Relaxed structures: Pnma Na2S5(110) on F-43m InP(110)

1 cell of Na2S5(110) on 4 of InP(110), with [001] along [001]; the film is strained by +2.5% and +2.4% in the plane and −1.7% along its normal. The learned potential PET-MAD placed the film on the substrate, for up to three pairs of terminations. DFT then relaxed up to 6 Å on each side of the interface, with the rest of the substrate held and the rest of the film rigid, and the same atoms of each slab alone.

The strained slab of Pnma Na2S5(110) alone (24 Na and 60 S atoms), relaxed in r2SCAN+rVV10:
84
Lattice="0 5.886 0 -16.6482 0 0 0 0 34.56" pbc="T T F"
S -11.054 1.318 6.906
Na -12.643 4.841 7.236
S -10.105 5.64 7.86
S -14.208 1.273 8.231
S -12.346 2.223 8.252
S -1.324 1.518 8.355
Na -16.234 3.543 9.21
Na -7.804 0.549 9.333
S -14.076 5.544 9.536
S -3.249 4.939 9.639
S -1.362 5.847 9.681
S -9.497 2.853 10.175
S -5.458 1.544 10.326
Na -11.284 5.253 10.421
Na -2.667 2.345 10.84
S -8.475 4.386 11.109
S -4.441 5.814 11.112
S -10.65 1.912 11.629
S -16.476 2.562 11.749
S -12.511 2.829 11.698
Na -14.455 0.552 12.317
Na -6.003 3.539 12.332
S -16.32 4.2 13.009
S -12.361 4.451 12.971
S -1.54 5.109 13.065
S -7.673 1.275 13.486
S -3.697 2.562 13.606
Na -9.534 4.73 13.656
Na -0.827 1.798 14.316
S -6.727 5.532 14.344
S -2.71 4.138 14.492
S -8.862 2.16 14.927
S -10.716 1.199 14.995
S -14.7 1.537 14.98
Na -4.306 0.575 15.633
Na -12.631 3.51 15.627
S -16.396 4.857 16.346
S -10.559 5.487 16.287
S -14.537 5.815 16.259
S -5.913 2.886 16.759
S -1.882 1.482 16.919
Na -7.782 5.23 16.949
Na -15.713 2.289 17.606
S -4.912 4.456 17.646
S -0.927 5.753 17.786
S -7.064 1.917 18.197
S -12.883 2.58 18.285
S -8.935 2.803 18.324
Na -10.821 0.57 18.926
Na -2.5 3.511 18.924
S -12.71 4.211 19.542
S -8.748 4.451 19.56
S -14.575 5.109 19.654
S -4.06 1.275 20.075
S -0.084 2.562 20.195
Na -5.921 4.73 20.245
Na -13.862 1.798 20.905
S -3.114 5.532 20.933
S -15.745 4.138 21.081
S -5.249 2.16 21.517
S -7.103 1.199 21.584
S -11.087 1.537 21.569
Na -0.749 0.553 22.188
Na -8.992 3.479 22.228
S -6.912 5.447 22.819
S -10.915 5.788 22.822
S -12.774 4.861 22.92
S -14.963 1.436 23.446
S -2.33 2.829 23.439
Na -4.111 5.255 23.698
Na -12.162 2.3 24.123
S -1.351 4.462 24.203
S -13.956 5.778 24.373
S -3.524 1.975 24.92
S -5.439 2.836 24.918
S -9.364 2.593 24.996
Na -15.629 3.495 25.198
Na -7.282 0.545 25.34
S -5.46 4.442 26.162
S -9.232 4.191 26.311
S -11.105 5.153 26.288
S -13.37 2.697 26.689
Na -10.842 1.922 27.27
S -12.429 4.266 27.631
